Relaxed structures: I41/amd Sn(110) on R-3m NaScO2(10-14)

8 cells of Sn(110) on 5 of NaScO2(10-14), with [001] along [20-2-1]; the film is strained by +1.7% and −4.4% in the plane and +1.6% along its normal. The learned potential PET-MAD placed the film on the substrate, for up to three pairs of terminations. DFT then relaxed up to 6 Å on each side of the interface, with the rest of the substrate held and the rest of the film rigid, and the same atoms of each slab alone.

The interface (Na40O80Sc40Sn48), relaxed in r2SCAN+rVV10:
208
Lattice="0 6.4756 0 -15.775 0 0 0 0 43.2" pbc="T T F"
Na -14.197 2.211 6.907
Na -11.042 2.211 6.907
Na -7.887 2.211 6.907
Na -4.732 2.211 6.907
Na -1.577 2.211 6.907
O -12.622 4.053 6.943
O -9.467 4.053 6.943
O -6.312 4.053 6.943
O -3.157 4.053 6.943
O -0.002 4.053 6.943
Sc -14.199 5.35 7.137
Sc -11.044 5.35 7.137
Sc -7.889 5.35 7.137
Sc -4.734 5.35 7.137
Sc -1.579 5.35 7.137
O -12.619 0.351 7.164
O -9.464 0.351 7.164
O -6.309 0.351 7.164
O -3.154 0.351 7.164
O 0.001 0.351 7.164
O -14.198 5.541 9.162
O -11.043 5.541 9.162
O -7.888 5.541 9.162
O -4.733 5.541 9.162
O -1.578 5.541 9.162
Sc -12.621 0.523 9.256
Sc -9.466 0.523 9.256
Sc -6.311 0.523 9.256
Sc -3.156 0.523 9.256
Sc -0.001 0.523 9.256
Na -12.621 3.714 9.293
Na -9.466 3.714 9.293
Na -6.311 3.714 9.293
Na -3.156 3.714 9.293
Na -0.001 3.714 9.293
O -14.197 1.916 9.414
O -11.042 1.916 9.414
O -7.887 1.916 9.414
O -4.732 1.916 9.414
O -1.577 1.916 9.414
O -12.62 0.598 11.398
O -9.465 0.598 11.398
O -6.31 0.598 11.398
O -3.155 0.598 11.398
O 0 0.598 11.398
Sc -14.197 2.028 11.527
Sc -11.043 2.028 11.527
Sc -7.888 2.028 11.527
Sc -4.733 2.028 11.527
Sc -1.577 2.028 11.527
Na -14.197 5.265 11.527
Na -11.043 5.265 11.527
Na -7.888 5.265 11.527
Na -4.733 5.265 11.527
Na -1.577 5.265 11.527
O -12.62 3.458 11.655
O -9.465 3.458 11.655
O -6.31 3.458 11.655
O -3.155 3.458 11.655
O 0 3.458 11.655
O -14.197 2.135 13.657
O -11.043 2.135 13.657
O -7.888 2.135 13.657
O -4.733 2.135 13.657
O -1.577 2.135 13.657
Na -12.62 0.327 13.786
Na -9.465 0.327 13.786
Na -6.31 0.327 13.786
Na -3.155 0.327 13.786
Na 0 0.327 13.786
Sc -12.62 3.565 13.786
Sc -9.465 3.565 13.786
Sc -6.31 3.565 13.786
Sc -3.155 3.565 13.786
Sc 0 3.565 13.786
O -14.197 4.995 13.914
O -11.043 4.995 13.914
O -7.888 4.995 13.914
O -4.733 4.995 13.914
O -1.577 4.995 13.914
O -12.62 3.672 15.916
O -9.465 3.672 15.916
O -6.31 3.672 15.916
O -3.155 3.672 15.916
O 0 3.672 15.916
Na -14.197 1.864 16.045
Na -11.043 1.864 16.045
Na -7.888 1.864 16.045
Na -4.733 1.864 16.045
Na -1.577 1.864 16.045
Sc -14.197 5.102 16.045
Sc -11.043 5.102 16.045
Sc -7.888 5.102 16.045
Sc -4.733 5.102 16.045
Sc -1.577 5.102 16.045
O -12.62 0.056 16.173
O -9.465 0.056 16.173
O -6.31 0.056 16.173
O -3.155 0.056 16.173
O 0 0.056 16.173
O -14.197 5.209 18.175
O -11.043 5.209 18.175
O -7.888 5.209 18.175
O -4.733 5.209 18.175
O -1.577 5.209 18.175
Sc -12.626 0.159 18.3
Sc -9.466 0.157 18.303
Sc -6.306 0.159 18.302
Sc -3.152 0.164 18.302
Sc -0.007 0.164 18.3
Na -12.625 3.392 18.309
Na -9.466 3.396 18.315
Na -6.307 3.394 18.313
Na -3.154 3.391 18.312
Na -0.006 3.39 18.308
O -14.193 1.577 18.432
O -11.037 1.581 18.443
O -7.894 1.581 18.446
O -4.741 1.579 18.439
O -1.581 1.576 18.428
O -12.616 0.259 20.424
O -9.468 0.255 20.441
O -6.319 0.261 20.43
O -3.163 0.262 20.419
O -0.001 0.261 20.415
Na -14.213 4.936 20.545
Na -1.583 4.936 20.548
Sc -14.221 1.658 20.571
Sc -11.061 1.653 20.573
Sc -7.876 1.655 20.575
Sc -4.717 1.657 20.58
Sc -1.581 1.669 20.589
Na -11.059 4.94 20.576
Na -7.881 4.945 20.583
Na -4.721 4.938 20.559
O -12.609 3.118 20.704
O -9.469 3.14 20.749
O -6.326 3.122 20.713
O -3.165 3.103 20.691
O -0.001 3.1 20.676
O -14.189 1.802 22.645
O -11.04 1.8 22.649
O -7.897 1.802 22.652
O -4.755 1.81 22.663
O -1.583 1.821 22.651
Sc -12.705 3.225 22.743
Sc -9.469 3.151 22.776
Sc -6.245 3.236 22.752
Sc -3.135 3.283 22.765
Sc -0.02 3.296 22.757
O -14.182 4.581 22.831
O -1.583 4.596 22.844
Na -9.487 0.004 22.923
O -4.758 4.583 22.866
Na -0.034 6.457 22.933
Na -3.126 6.439 22.985
Na -12.728 6.454 23.008
Na -6.227 6.471 23.005
O -11.051 4.57 23.144
O -7.908 4.608 23.106
Sn -7.987 4.857 25.337
Sn -11.011 4.715 25.388
Sn -11.118 1.298 25.91
Sn -3.482 1.317 26.046
Sn -8.033 1.917 25.964
Sn -15.363 2.836 26.005
Sn -3.475 4.545 26.03
Sn -15.275 6.119 26.072
Sn -13.427 1.498 27.896
Sn -5.757 1.511 27.932
Sn -1.701 3.089 28.032
Sn -13.518 4.645 27.951
Sn -5.651 4.87 28.02
Sn -1.678 6.342 28.035
Sn -9.526 3.324 28.166
Sn -9.73 6.367 28.206
Sn -7.688 0.926 30.137
Sn -11.621 2.528 30.147
Sn -15.503 1.054 30.168
Sn -3.796 2.488 30.155
Sn -15.515 4.239 30.176
Sn -7.609 4.159 30.202
Sn -11.696 5.687 30.219
Sn -3.749 5.748 30.189
Sn -13.613 0.046 32.291
Sn -5.725 0.046 32.291
Sn -9.669 1.665 32.291
Sn -1.782 1.665 32.291
Sn -13.613 3.284 32.291
Sn -5.725 3.284 32.291
Sn -9.669 4.902 32.291
Sn -1.782 4.902 32.291
Sn -11.633 0.836 34.431
Sn -3.745 0.836 34.431
Sn -15.576 2.454 34.431
Sn -7.689 2.454 34.431
Sn -11.633 4.073 34.431
Sn -3.745 4.073 34.431
Sn -15.576 5.692 34.431
Sn -7.689 5.692 34.431
Sn -9.653 0.047 36.482
Sn -1.766 0.047 36.482
Sn -13.597 1.666 36.482
Sn -5.71 1.666 36.482
Sn -9.653 3.285 36.482
Sn -1.766 3.285 36.482
Sn -13.597 4.904 36.482
Sn -5.71 4.904 36.482

The strained slab of I41/amd Sn(110) alone (Sn48), relaxed in r2SCAN+rVV10:
48
Lattice="0 6.4756 0 -15.775 0 0 0 0 24" pbc="T T F"
Sn -11.36 1.378 6.753
Sn -3.47 1.375 6.75
Sn -15.298 3.001 6.756
Sn -7.413 3.007 6.756
Sn -11.356 4.617 6.754
Sn -3.479 4.61 6.754
Sn -15.299 6.235 6.758
Sn -7.413 6.242 6.753
Sn -13.561 1.46 8.746
Sn -5.672 1.47 8.744
Sn -9.618 3.076 8.744
Sn -1.73 3.077 8.743
Sn -13.556 4.697 8.749
Sn -5.675 4.707 8.748
Sn -9.617 6.316 8.744
Sn -1.733 6.311 8.742
Sn -15.637 1.22 10.919
Sn -7.747 1.219 10.919
Sn -11.691 2.845 10.921
Sn -3.803 2.837 10.92
Sn -15.633 4.462 10.921
Sn -7.75 4.457 10.92
Sn -11.689 6.087 10.921
Sn -3.804 6.074 10.921
Sn -9.892 1.531 13.013
Sn -2.005 1.531 13.013
Sn -13.836 3.15 13.013
Sn -5.948 3.15 13.013
Sn -9.892 4.769 13.013
Sn -2.005 4.769 13.013
Sn -13.836 6.388 13.013
Sn -5.948 6.388 13.013
Sn -11.856 0.702 15.153
Sn -3.968 0.702 15.153
Sn -7.912 2.321 15.153
Sn -0.024 2.321 15.153
Sn -11.856 3.94 15.153
Sn -3.968 3.94 15.153
Sn -7.912 5.559 15.153
Sn -0.024 5.559 15.153
Sn -13.82 1.532 17.204
Sn -5.933 1.532 17.204
Sn -9.876 3.151 17.204
Sn -1.989 3.151 17.204
Sn -13.82 4.77 17.204
Sn -5.933 4.77 17.204
Sn -9.876 6.389 17.204
Sn -1.989 6.389 17.204
